Relaxed surfaces of Mo4S8BCl3 (P-6)

Miller indices refer to the conventional cell with roughly a = 6.3 Å, c = 9.7 Å. A slab's termination, or an adsorbate's site, needn't be the most stable one. Unless it was free, the lattice is the bulk crystal's, which may come from another functional.

A (0001) slab (2 B, 6 Cl, 8 Mo and 16 S atoms), relaxed in r2SCAN+rVV10 with the first 12 atoms held:
32
Lattice="6.339 0 0 -3.1695 5.4897 0 0 0 30.6547" pbc="T T F"
Mo -0.005 1.833 12.129
Mo 3.169 1.83 12.129
Mo -1.579 4.578 12.129
Mo 1.584 4.568 12.129
S 0 0 13.679
S 3.178 0 13.687
S 1.581 2.737 13.687
S -1.589 2.752 13.687
B 0 0 16.968
Cl -0.711 1.592 16.968
Cl 2.147 4.078 16.968
Cl -1.436 5.31 16.968
B 0 0 7.249
Cl -0.78 1.558 7.237
Cl 2.21 4.035 7.237
Cl -1.43 5.386 7.237
S 0 0 10.577
S 3.177 0 10.571
S 1.581 2.738 10.571
S -1.589 2.752 10.571
S 0 0 20.262
S 3.175 0 20.255
S -1.588 2.75 20.255
S 1.582 2.74 20.255
Mo -0.003 1.832 21.813
Mo 3.169 1.83 21.813
Mo -1.582 4.576 21.813
Mo 1.585 4.572 21.813
S 0 0 23.369
S 3.171 0 23.37
S -1.586 2.747 23.37
S 1.584 2.743 23.37
